Relaxed surfaces of AgAu3 (Pm-3m)

Miller indices refer to the conventional cell with roughly a = 4.1 Å. A slab's termination, or an adsorbate's site, needn't be the most stable one. Unless it was free, the lattice is the bulk crystal's, which may come from another functional.

A (111) slab (7 Ag and 21 Au atoms), relaxed in r2SCAN:
28
Lattice="5.8215 0 0 2.9107 5.0415 0 0 0 28.6596" pbc="T T F"
Ag 0 0 7.162
Au 4.373 2.525 7.214
Au 7.27 2.525 7.214
Au 5.821 5.033 7.214
Au 1.45 0.837 9.601
Au 4.372 0.837 9.601
Au 2.911 3.367 9.601
Ag 5.821 3.361 9.586
Ag 2.911 1.681 11.955
Au 5.821 1.683 11.961
Au 4.369 4.2 11.961
Au 7.274 4.2 11.961
Ag 0 0 14.33
Au 2.911 0 14.33
Au 1.455 2.521 14.33
Au 4.366 2.521 14.33
Au 1.458 0.842 16.699
Au 4.364 0.842 16.699
Au 2.911 3.358 16.699
Ag 5.821 3.361 16.704
Ag 2.911 1.681 19.074
Au 5.821 1.674 19.059
Au 4.361 4.204 19.059
Au 7.282 4.204 19.059
Au 2.911 0.008 21.446
Au 1.463 2.517 21.446
Au 4.359 2.517 21.446
Ag 0 0 21.498

A (221) slab (16 Ag and 48 Au atoms), relaxed in r2SCAN:
64
Lattice="5.8215 0 0 0 17.4644 0 0 0 25.377" pbc="T T F"
Au 1.46 1.255 7.379
Au 4.362 1.255 7.379
Ag 0 7.714 7.935
Au 0 16.363 7.931
Ag 2.911 16.379 7.885
Au 2.911 7.658 8.053
Au 1.445 5.339 8.52
Au 4.376 5.339 8.52
Au 1.455 14.074 8.601
Au 4.367 14.074 8.601
Au 0 2.975 9.14
Ag 2.911 2.973 9.111
Ag 0 11.72 9.154
Au 2.911 11.737 9.221
Au 1.453 9.354 9.762
Au 4.368 9.354 9.762
Au 1.454 0.519 10.071
Au 4.367 0.519 10.071
Au 0 6.843 10.63
Ag 2.911 6.79 10.67
Ag 0 15.542 10.69
Au 2.911 15.551 10.71
Au 1.45 4.345 11.272
Au 4.372 4.345 11.272
Au 1.448 13.128 11.363
Au 4.373 13.128 11.363
Au 0 10.666 11.914
Ag 2.911 10.664 11.93
Ag 0 1.976 12.049
Au 2.911 1.992 12.036
Au 1.452 8.262 12.62
Au 4.369 8.262 12.62
Au 1.452 16.964 12.757
Au 4.369 16.964 12.757
Ag 0 5.786 13.328
Au 2.911 5.77 13.341
Ag 2.911 14.563 13.447
Au 0 14.56 13.463
Au 1.448 12.098 14.014
Au 4.373 12.098 14.014
Au 1.45 3.416 14.105
Au 4.372 3.416 14.105
Au 0 0.919 14.747
Ag 2.911 0.972 14.707
Ag 0 9.684 14.687
Au 2.911 9.675 14.667
Au 1.454 7.243 15.306
Au 4.367 7.243 15.306
Au 1.453 15.873 15.615
Au 4.368 15.873 15.615
Au 0 4.787 16.237
Ag 0 13.506 16.223
Au 2.911 13.49 16.156
Ag 2.911 4.789 16.267
Au 1.455 11.153 16.776
Au 4.367 11.153 16.776
Au 1.445 2.423 16.857
Au 4.376 2.423 16.857
Au 2.911 0.104 17.324
Ag 0 0.048 17.442
Au 0 8.863 17.446
Ag 2.911 8.848 17.492
Au 1.46 6.507 17.998
Au 4.362 6.507 17.998

A (110) slab (10 Ag and 30 Au atoms), relaxed in r2SCAN:
40
Lattice="5.8215 0 0 0 8.2328 0 0 0 28.9536" pbc="T T F"
Au 1.446 6.175 7.449
Au 4.375 6.175 7.449
Ag 0 0.066 8.583
Ag 0 4.051 8.583
Au 2.911 0.035 8.664
Au 2.911 4.081 8.664
Au 1.456 2.058 9.97
Au 4.366 2.058 9.97
Au 1.443 6.175 10.235
Au 4.379 6.175 10.235
Ag 2.911 0.047 11.566
Au 0 0.066 11.55
Au 0 4.05 11.55
Ag 2.911 4.069 11.566
Au 1.457 2.058 13.029
Au 4.365 2.058 13.029
Au 1.453 6.175 13.029
Au 4.369 6.175 13.029
Ag 0 0 14.477
Au 2.911 0 14.477
Ag 0 4.116 14.477
Au 2.911 4.116 14.477
Au 1.453 2.058 15.924
Au 4.369 2.058 15.924
Au 1.457 6.175 15.925
Au 4.365 6.175 15.925
Au 0 4.183 17.403
Ag 2.911 4.164 17.388
Au 0 8.166 17.403
Ag 2.911 8.186 17.388
Au 1.443 2.058 18.719
Au 4.379 2.058 18.719
Au 1.456 6.175 18.983
Au 4.366 6.175 18.983
Au 2.911 4.152 20.29
Au 2.911 8.198 20.29
Ag 0 4.182 20.37
Ag 0 8.167 20.37
Au 1.446 2.058 21.505
Au 4.375 2.058 21.505

A (211) slab (14 Ag and 42 Au atoms), relaxed in r2SCAN:
56
Lattice="5.8215 0 0 0 14.2596 0 0 0 26.1636" pbc="T T F"
Au 1.473 0.254 7.414
Au 4.348 0.254 7.414
Ag 0 2.568 8.004
Au 2.911 2.57 8.072
Ag 0 9.592 8.143
Au 2.911 9.713 8.222
Au 1.428 12.002 8.731
Au 4.394 12.002 8.731
Au 1.447 4.819 8.87
Au 4.374 4.819 8.87
Ag 2.911 7.166 9.508
Au 0 7.115 9.572
Au 0 0.008 9.806
Ag 2.911 14.247 9.822
Au 1.453 2.391 10.602
Au 4.369 2.391 10.602
Au 1.441 9.435 10.588
Au 4.38 9.435 10.588
Ag 0 4.782 11.378
Au 2.911 4.794 11.4
Ag 0 11.84 11.351
Au 2.911 11.825 11.365
Au 1.456 7.126 12.236
Au 4.365 7.126 12.236
Au 1.451 14.225 12.274
Au 4.371 14.225 12.274
Au 0 2.377 13.082
Ag 2.911 2.377 13.082
Au 0 9.506 13.082
Ag 2.911 9.506 13.082
Au 1.451 4.788 13.889
Au 4.371 4.788 13.889
Au 1.456 11.887 13.928
Au 4.365 11.887 13.928
Ag 0 7.172 14.813
Au 2.911 7.188 14.799
Ag 0 14.231 14.786
Au 2.911 14.219 14.763
Au 1.453 2.362 15.562
Au 4.369 2.362 15.562
Au 1.441 9.578 15.576
Au 4.38 9.578 15.576
Ag 2.911 4.766 16.341
Au 0 4.745 16.357
Au 0 11.898 16.591
Ag 2.911 11.847 16.656
Au 1.447 14.193 17.294
Au 4.374 14.193 17.294
Au 1.428 7.011 17.432
Au 4.394 7.011 17.432
Au 2.911 9.3 17.942
Ag 0 9.421 18.021
Au 2.911 2.183 18.091
Ag 0 2.185 18.159
Au 1.473 4.499 18.749
Au 4.348 4.499 18.749
